Relaxed structures: bilayer Mn3Te4

The layers stand free in vacuum.

One layer alone (Mn3Te4), relaxed in r2SCAN+rVV10:
7
Lattice="4.04 0 0 -2.02 3.4987 0 0 0 37.8" pbc="T T F"
Te 2.02 1.166 20.286
Mn 0 0 21.697
Te 0 2.332 23.517
Mn 0 0 25.161
Te 2.02 1.166 26.804
Mn 0 0 28.625
Te 0 2.332 30.036
